Relaxed structures from a DFT study of Mo(PF3)3 adsorbed on Si-terminated hexagonal MoSi2(10-11)

They can include metastable forms and reference structures, such as a clean host or a free molecule. Learned potentials proposed many of the starting structures, and made any amorphous part.

A slab (F9Mo31P3Si70), relaxed in rev-vdW-DF2 with the first 45 atoms held:
113
Lattice="13.8718 0 0 -5.2924 12.8226 0 0 0 25" pbc="T T F"
Si 7.802 1.327 6.018
Si 2.546 1.763 6
Si 3.97 3.891 6.018
Si -1.287 4.328 6
Si 0.137 6.456 6.018
Si 8.752 6.892 6
Si -3.696 9.02 6.018
Si 4.919 9.457 6
Si 6.343 11.585 6.018
Si 1.086 12.021 6
Si 11.927 1.24 6.596
Si 8.094 3.804 6.596
Si 4.261 6.369 6.596
Si 0.429 8.933 6.596
Si -3.404 11.498 6.596
Si 5.538 2.025 7.139
Mo 0.258 2.458 7.148
Si 1.705 4.59 7.139
Mo 10.297 5.023 7.148
Si -2.128 7.154 7.139
Mo 6.464 7.587 7.148
Si 7.911 9.719 7.139
Mo 2.631 10.152 7.148
Si 4.079 12.283 7.139
Mo -1.202 12.716 7.148
Mo 9.633 1.958 7.717
Mo 5.8 4.523 7.717
Mo 1.968 7.087 7.717
Mo -1.865 9.652 7.717
Mo 8.174 12.216 7.717
Mo 7.054 0.176 8.287
Si 1.803 0.589 8.296
Mo 3.221 2.74 8.287
Si 11.842 3.153 8.296
Mo -0.612 5.305 8.287
Si 8.009 5.718 8.296
Mo 9.427 7.869 8.287
Si 4.176 8.282 8.296
Mo 5.594 10.434 8.287
Si 0.343 10.847 8.296
Si 11.172 0.112 8.839
Si 7.34 2.676 8.839
Si 3.507 5.241 8.839
Si -0.326 7.805 8.839
Si -4.159 10.37 8.839
Si 4.672 0.883 9.429
Si 13.309 1.327 9.369
Si 0.85 3.444 9.437
Si 9.473 3.89 9.377
Si 10.882 6.001 9.425
Si 5.637 6.453 9.373
Si 7.055 8.569 9.427
Si 1.808 9.02 9.37
Si 3.238 11.13 9.427
Si -2.03 11.579 9.379
Si 8.796 0.778 10.085
Si 4.961 3.353 10.092
Si 1.123 5.897 10.126
Si -2.696 8.476 10.077
Si 7.338 11.036 10.084
Mo 11.008 1.961 10.47
Mo 7.178 4.524 10.47
Mo 3.339 7.088 10.473
Mo -0.478 9.64 10.502
Mo -4.326 12.222 10.469
Si 2.39 1.559 10.592
Si -1.408 4.116 10.613
Si 8.605 6.678 10.586
Si 4.776 9.243 10.609
Si 0.957 11.822 10.553
Mo -1.143 6.61 11.145
Mo 6.523 1.487 11.176
Mo 2.715 4.066 11.183
Mo 8.914 9.178 11.169
Mo 5.078 11.749 11.18
Mo 0.055 2.201 11.604
Mo 10.106 4.773 11.613
Mo 6.277 7.346 11.609
Mo 2.466 9.921 11.591
Mo -1.398 12.474 11.614
Si 12.568 0.126 11.821
Si 8.727 2.697 11.835
Si 4.88 5.286 11.853
Si 1.081 7.865 11.9
Si -2.71 10.342 11.902
Si 4.189 2.127 12.241
Si 10.402 7.261 12.201
Si 6.595 9.814 12.237
Si 2.739 12.384 12.232
Si 0.362 4.646 12.361
Si 0.23 10.755 12.741
Si 1.653 0.402 12.83
Si 10.263 1.002 12.829
Si 11.715 2.94 12.816
Si 6.428 3.558 12.822
Si 7.868 5.528 12.827
Si 4.053 8.032 12.834
Si 8.84 11.224 12.817
Si 2.539 6.118 12.865
Si -1.222 8.532 12.89
Mo 0.177 6.579 13.99
F 2.138 3.924 15.055
F 11.085 5.168 15.132
F 1.549 9.523 15.226
P -1.782 6.387 15.287
F -2.894 7.528 15.322
P 0.863 4.816 15.37
P 1.179 8.014 15.551
F -0.139 3.621 15.654
F 2.589 7.606 16.145
F 1.224 5.106 16.885
F -1.61 6.26 16.856
F 0.465 8.309 16.932

A slab (F9Mo31P3Si70), relaxed in rev-vdW-DF2 with the first 45 atoms held:
113
Lattice="13.8718 0 0 -5.2924 12.8226 0 0 0 25" pbc="T T F"
Si 7.802 1.327 6.018
Si 2.546 1.763 6
Si 3.97 3.891 6.018
Si -1.287 4.328 6
Si 0.137 6.456 6.018
Si 8.752 6.892 6
Si -3.696 9.02 6.018
Si 4.919 9.457 6
Si 6.343 11.585 6.018
Si 1.086 12.021 6
Si 11.927 1.24 6.596
Si 8.094 3.804 6.596
Si 4.261 6.369 6.596
Si 0.429 8.933 6.596
Si -3.404 11.498 6.596
Si 5.538 2.025 7.139
Mo 0.258 2.458 7.148
Si 1.705 4.59 7.139
Mo 10.297 5.023 7.148
Si -2.128 7.154 7.139
Mo 6.464 7.587 7.148
Si 7.911 9.719 7.139
Mo 2.631 10.152 7.148
Si 4.079 12.283 7.139
Mo -1.202 12.716 7.148
Mo 9.633 1.958 7.717
Mo 5.8 4.523 7.717
Mo 1.968 7.087 7.717
Mo -1.865 9.652 7.717
Mo 8.174 12.216 7.717
Mo 7.054 0.176 8.287
Si 1.803 0.589 8.296
Mo 3.221 2.74 8.287
Si 11.842 3.153 8.296
Mo -0.612 5.305 8.287
Si 8.009 5.718 8.296
Mo 9.427 7.869 8.287
Si 4.176 8.282 8.296
Mo 5.594 10.434 8.287
Si 0.343 10.847 8.296
Si 11.172 0.112 8.839
Si 7.34 2.676 8.839
Si 3.507 5.241 8.839
Si -0.326 7.805 8.839
Si -4.159 10.37 8.839
Si 4.681 0.875 9.427
Si 13.307 1.326 9.371
Si 0.866 3.438 9.426
Si 9.469 3.887 9.379
Si 10.878 6.013 9.429
Si 5.644 6.455 9.37
Si 7.058 8.573 9.439
Si 1.808 9.018 9.375
Si 3.217 11.13 9.422
Si -2.03 11.582 9.373
Si 8.805 0.784 10.073
Si 4.965 3.342 10.083
Si 1.131 5.908 10.084
Si -2.705 8.482 10.092
Si 7.326 11.025 10.133
Mo 11.021 1.946 10.509
Mo 7.173 4.528 10.468
Mo 3.343 7.09 10.47
Mo -0.487 9.652 10.47
Mo -4.327 12.215 10.471
Si 2.403 1.55 10.609
Si -1.415 4.13 10.55
Si 8.595 6.69 10.594
Si 4.802 9.245 10.611
Si 0.935 11.806 10.579
Mo 5.059 11.735 11.149
Mo 6.543 1.483 11.167
Mo 2.705 4.056 11.181
Mo -1.142 6.617 11.178
Mo 8.922 9.197 11.187
Mo 0.097 2.231 11.591
Mo 10.102 4.78 11.613
Mo 6.258 7.329 11.606
Mo 2.441 9.902 11.607
Mo -1.388 12.475 11.608
Si 4.905 5.25 11.82
Si 1.062 7.827 11.833
Si -2.781 10.412 11.849
Si 12.58 0.182 11.909
Si 8.786 2.654 11.905
Si 4.224 2.121 12.237
Si 0.37 4.697 12.231
Si 10.395 7.256 12.242
Si 2.728 12.382 12.19
Si 6.556 9.765 12.386
Si 11.745 3.081 12.738
Si 1.68 0.345 12.828
Si 6.465 3.529 12.819
Si 7.859 5.527 12.831
Si 2.601 6.134 12.83
Si 4.044 8.08 12.814
Si -1.236 8.688 12.823
Si 0.208 10.656 12.826
Si 10.251 0.824 12.871
Si 8.742 11.253 12.853
Mo 6.395 11.737 13.99
F 7.965 8.781 14.95
F 3.088 12.134 15.044
F -0.262 1.479 15.318
P 4.467 11.364 15.286
P 7.427 10.191 15.438
P 12.33 0.565 15.529
F 3.843 9.916 15.457
F 11.328 1.737 15.903
F 8.746 10.615 16.204
F 6.634 9.648 16.696
F 4.553 11.696 16.835
F 12.663 0.132 17.015

A slab (F9Mo31P3Si70), relaxed in rev-vdW-DF2 with the first 45 atoms held:
113
Lattice="13.8718 0 0 -5.2924 12.8226 0 0 0 25" pbc="T T F"
Si 7.802 1.327 6.018
Si 2.546 1.763 6
Si 3.97 3.891 6.018
Si -1.287 4.328 6
Si 0.137 6.456 6.018
Si 8.752 6.892 6
Si -3.696 9.02 6.018
Si 4.919 9.457 6
Si 6.343 11.585 6.018
Si 1.086 12.021 6
Si 11.927 1.24 6.596
Si 8.094 3.804 6.596
Si 4.261 6.369 6.596
Si 0.429 8.933 6.596
Si -3.404 11.498 6.596
Si 5.538 2.025 7.139
Mo 0.258 2.458 7.148
Si 1.705 4.59 7.139
Mo 10.297 5.023 7.148
Si -2.128 7.154 7.139
Mo 6.464 7.587 7.148
Si 7.911 9.719 7.139
Mo 2.631 10.152 7.148
Si 4.079 12.283 7.139
Mo -1.202 12.716 7.148
Mo 9.633 1.958 7.717
Mo 5.8 4.523 7.717
Mo 1.968 7.087 7.717
Mo -1.865 9.652 7.717
Mo 8.174 12.216 7.717
Mo 7.054 0.176 8.287
Si 1.803 0.589 8.296
Mo 3.221 2.74 8.287
Si 11.842 3.153 8.296
Mo -0.612 5.305 8.287
Si 8.009 5.718 8.296
Mo 9.427 7.869 8.287
Si 4.176 8.282 8.296
Mo 5.594 10.434 8.287
Si 0.343 10.847 8.296
Si 11.172 0.112 8.839
Si 7.34 2.676 8.839
Si 3.507 5.241 8.839
Si -0.326 7.805 8.839
Si -4.159 10.37 8.839
Si 4.672 0.884 9.429
Si 13.309 1.326 9.369
Si 0.851 3.443 9.437
Si 9.473 3.89 9.377
Si 10.882 6.001 9.425
Si 5.637 6.453 9.373
Si 7.055 8.569 9.427
Si 1.808 9.02 9.369
Si 3.237 11.13 9.427
Si -2.03 11.579 9.379
Si 8.796 0.778 10.085
Si 4.962 3.354 10.092
Si 1.124 5.897 10.125
Si -2.697 8.476 10.078
Si 7.338 11.036 10.085
Mo 11.008 1.961 10.47
Mo 7.179 4.524 10.47
Mo 3.339 7.087 10.474
Mo -0.478 9.641 10.503
Mo -4.326 12.221 10.469
Si 2.39 1.56 10.591
Si -1.409 4.116 10.613
Si 8.606 6.678 10.586
Si 4.776 9.243 10.609
Si 0.957 11.822 10.553
Mo -1.143 6.61 11.144
Mo 6.523 1.487 11.176
Mo 2.715 4.066 11.184
Mo 8.915 9.178 11.169
Mo 5.077 11.748 11.18
Mo 0.055 2.2 11.604
Mo 10.106 4.772 11.613
Mo 6.278 7.346 11.609
Mo 2.465 9.921 11.59
Mo -1.398 12.474 11.613
Si 12.568 0.125 11.822
Si 8.727 2.697 11.834
Si 4.881 5.286 11.854
Si 1.081 7.864 11.897
Si -2.711 10.344 11.901
Si 4.19 2.127 12.241
Si 10.402 7.261 12.202
Si 6.595 9.814 12.237
Si 2.739 12.385 12.232
Si 0.362 4.646 12.358
Si 0.229 10.755 12.742
Si 1.653 0.402 12.83
Si 10.264 1.002 12.83
Si 11.715 2.939 12.816
Si 6.429 3.557 12.822
Si 7.869 5.528 12.826
Si 4.054 8.032 12.834
Si 8.839 11.225 12.818
Si 2.537 6.119 12.866
Si -1.221 8.53 12.889
Mo 0.176 6.577 13.989
F 2.131 3.918 15.053
F 11.067 5.191 15.124
F 1.584 9.511 15.206
P -1.781 6.393 15.29
F -2.876 7.55 15.342
P 0.857 4.811 15.368
P 1.175 8.015 15.547
F -0.148 3.616 15.646
F 2.563 7.589 16.178
F 1.213 5.096 16.884
F -1.605 6.244 16.857
F 0.435 8.352 16.907

A slab (F9Mo31P3Si70), relaxed in rev-vdW-DF2 with the first 45 atoms held:
113
Lattice="13.8718 0 0 -5.2924 12.8226 0 0 0 25" pbc="T T F"
Si 7.802 1.327 6.018
Si 2.546 1.763 6
Si 3.97 3.891 6.018
Si -1.287 4.328 6
Si 0.137 6.456 6.018
Si 8.752 6.892 6
Si -3.696 9.02 6.018
Si 4.919 9.457 6
Si 6.343 11.585 6.018
Si 1.086 12.021 6
Si 11.927 1.24 6.596
Si 8.094 3.804 6.596
Si 4.261 6.369 6.596
Si 0.429 8.933 6.596
Si -3.404 11.498 6.596
Si 5.538 2.025 7.139
Mo 0.258 2.458 7.148
Si 1.705 4.59 7.139
Mo 10.297 5.023 7.148
Si -2.128 7.154 7.139
Mo 6.464 7.587 7.148
Si 7.911 9.719 7.139
Mo 2.631 10.152 7.148
Si 4.079 12.283 7.139
Mo -1.202 12.716 7.148
Mo 9.633 1.958 7.717
Mo 5.8 4.523 7.717
Mo 1.968 7.087 7.717
Mo -1.865 9.652 7.717
Mo 8.174 12.216 7.717
Mo 7.054 0.176 8.287
Si 1.803 0.589 8.296
Mo 3.221 2.74 8.287
Si 11.842 3.153 8.296
Mo -0.612 5.305 8.287
Si 8.009 5.718 8.296
Mo 9.427 7.869 8.287
Si 4.176 8.282 8.296
Mo 5.594 10.434 8.287
Si 0.343 10.847 8.296
Si 11.172 0.112 8.839
Si 7.34 2.676 8.839
Si 3.507 5.241 8.839
Si -0.326 7.805 8.839
Si -4.159 10.37 8.839
Si 4.697 0.872 9.427
Si 13.302 1.321 9.379
Si 0.839 3.448 9.429
Si 9.477 3.891 9.369
Si 10.889 6.008 9.437
Si 5.64 6.454 9.377
Si 7.049 8.566 9.425
Si 1.804 9.018 9.373
Si 3.222 11.133 9.427
Si -2.025 11.585 9.37
Si 8.797 0.777 10.085
Si 4.963 3.342 10.085
Si 1.129 5.918 10.092
Si -2.709 8.462 10.125
Si 7.343 11.04 10.078
Mo 11.006 1.964 10.469
Mo 7.175 4.525 10.47
Mo 3.345 7.089 10.47
Mo -0.494 9.652 10.473
Mo -4.311 12.205 10.502
Si 2.417 1.564 10.553
Si -1.443 4.124 10.592
Si 8.63 6.681 10.613
Si 4.773 9.242 10.586
Si 0.943 11.807 10.609
Mo 8.896 9.174 11.144
Mo 6.537 1.49 11.179
Mo 2.69 4.051 11.176
Mo -1.118 6.631 11.183
Mo 5.081 11.742 11.169
Mo 0.062 2.216 11.614
Mo 10.094 4.765 11.604
Mo 6.273 7.337 11.613
Mo 2.444 9.911 11.609
Mo -1.367 12.485 11.591
Si 8.735 2.69 11.821
Si 4.894 5.261 11.835
Si 12.621 0.085 11.902
Si 1.047 7.851 11.853
Si -2.752 10.429 11.899
Si 4.199 2.127 12.232
Si 0.357 4.691 12.241
Si 6.569 9.826 12.202
Si 2.762 12.379 12.238
Si 10.401 7.212 12.36
Si 1.69 0.498 12.741
Si 10.299 0.967 12.817
Si 11.692 2.967 12.83
Si 6.431 3.566 12.829
Si 7.882 5.505 12.816
Si 2.595 6.121 12.822
Si 4.035 8.092 12.827
Si 0.221 10.597 12.834
Si -1.294 8.683 12.865
Si 8.817 11.095 12.89
Mo -3.656 9.144 13.99
F -1.702 6.482 15.052
F 7.239 7.755 15.129
F -2.267 12.081 15.221
P 8.259 8.961 15.291
F 7.162 10.115 15.341
P -2.974 7.378 15.368
P -2.649 10.576 15.55
F 9.892 6.184 15.65
F -1.244 10.161 16.151
F -2.614 7.663 16.883
F 8.435 8.816 16.859
F -3.367 10.883 16.927
